Relaxed crystal structures

In4TiGe3O14 (R-3m), relaxed in r2SCAN:
{"group": "R-3m", "cell": {"a": 6.905, "c": 17.07}, "sites": [["In", "3b", 0, 0, 0.5], ["In", "9e", 0.5, 0, 0], ["Ti", "3a", 0, 0, 0], ["Ge", "9d", 0.5, 0, 0.5], ["O", "18h", 0.8602, 0.1398, 0.0579], ["O", "18h", 0.1361, 0.8639, 0.1906], ["O", "6c", 0, 0, 0.3754]]}

In4SnGe3O14 (R-3m), relaxed in r2SCAN:
{"group": "R-3m", "cell": {"a": 6.891, "c": 17.572}, "sites": [["In", "3b", 0, 0, 0.5], ["In", "9e", 0.5, 0, 0], ["Sn", "3a", 0, 0, 0], ["Ge", "9d", 0.5, 0, 0.5], ["O", "18h", 0.8484, 0.1516, 0.0562], ["O", "18h", 0.1346, 0.8654, 0.1816], ["O", "6c", 0, 0, 0.3798]]}

In4TiGe3O14 (P21/m), relaxed in r2SCAN:
{"group": "P2_1/m", "cell": {"a": 7.023, "b": 6.853, "c": 9.778, "beta": 90.2}, "sites": [["In", "2a", 0, 0, 0], ["In", "2d", 0.5, 0, 0.5], ["In", "2e", 0.2465, 0.25, 0.7602], ["In", "2e", 0.7523, 0.25, 0.7347], ["Ti", "2e", 0.2765, 0.25, 0.2533], ["Ge", "2b", 0.5, 0, 0], ["Ge", "2c", 0, 0, 0.5], ["Ge", "2e", 0.7754, 0.25, 0.2409], ["O", "2e", 0.0283, 0.25, 0.1572], ["O", "2e", 0.4483, 0.25, 0.9413], ["O", "2e", 0.4867, 0.25, 0.6291], ["O", "2e", 0.5372, 0.25, 0.3359], ["O", "2e", 0.97, 0.25, 0.5689], ["O", "2e", 0.9883, 0.25, 0.8706], ["O", "4f", 0.163, 0.5343, 0.6513], ["O", "4f", 0.223, 0.0528, 0.3971], ["O", "4f", 0.2786, 0.5557, 0.8927], ["O", "4f", 0.3345, 0.0198, 0.1507]]}

In4TiGe3O14 (P21), relaxed in r2SCAN:
{"group": "P2_1", "cell": {"a": 6.997, "b": 6.874, "c": 9.8, "beta": 90.21}, "sites": [["In", "2a", 0.019, 0.009, 0.0072], ["In", "2a", 0.4707, 0.9788, 0.518], ["In", "2a", 0.2487, 0.2571, 0.7593], ["In", "2a", 0.752, 0.2566, 0.7379], ["Ti", "2a", 0.2732, 0.2577, 0.2545], ["Ge", "2a", 0.5011, 0.0076, -0.0028], ["Ge", "2a", -0.0024, -0.0056, 0.4958], ["Ge", "2a", 0.7736, 0.2495, 0.2393], ["O", "2a", 0.0239, 0.2637, 0.1591], ["O", "2a", 0.4536, 0.259, 0.9388], ["O", "2a", 0.4894, 0.2473, 0.6261], ["O", "2a", 0.533, 0.239, 0.3273], ["O", "2a", 0.9731, 0.2413, 0.5718], ["O", "2a", 0.9918, 0.2508, 0.872], ["O", "2a", 0.1588, 0.5326, 0.6565], ["O", "2a", 0.1778, 0.9571, 0.6399], ["O", "2a", 0.2201, 0.0433, 0.3899], ["O", "2a", 0.223, 0.4356, 0.4022], ["O", "2a", 0.2771, 0.5629, 0.8973], ["O", "2a", 0.284, 0.9545, 0.8842], ["O", "2a", 0.3178, 0.0269, 0.1392], ["O", "2a", 0.336, 0.4853, 0.1544]]}

BiIn11Ge12O42 (P-3m1), relaxed in r2SCAN:
{"group": "P-3m1", "cell": {"a": 6.916, "c": 16.906}, "sites": [["Bi", "1b", 0, 0, 0.5], ["In", "2d", "1/3", "2/3", 0.1649], ["In", "3e", 0.5, 0, 0], ["In", "6i", 0.1672, 0.8328, 0.3297], ["Ge", "1a", 0, 0, 0], ["Ge", "2d", "1/3", "2/3", 0.6674], ["Ge", "3f", 0.5, 0, 0.5], ["Ge", "6i", 0.167, 0.833, 0.8343], ["O", "2c", 0, 0, 0.3637], ["O", "2d", "1/3", "2/3", 0.0406], ["O", "2d", "1/3", "2/3", 0.2896], ["O", "6i", 0.8646, 0.1354, 0.0568], ["O", "6i", 0.531, 0.469, 0.3898], ["O", "6i", 0.1989, 0.8011, 0.7255], ["O", "6i", 0.1359, 0.8641, 0.1918], ["O", "6i", 0.7989, 0.2011, 0.5271], ["O", "6i", 0.4691, 0.5309, 0.8609]]}
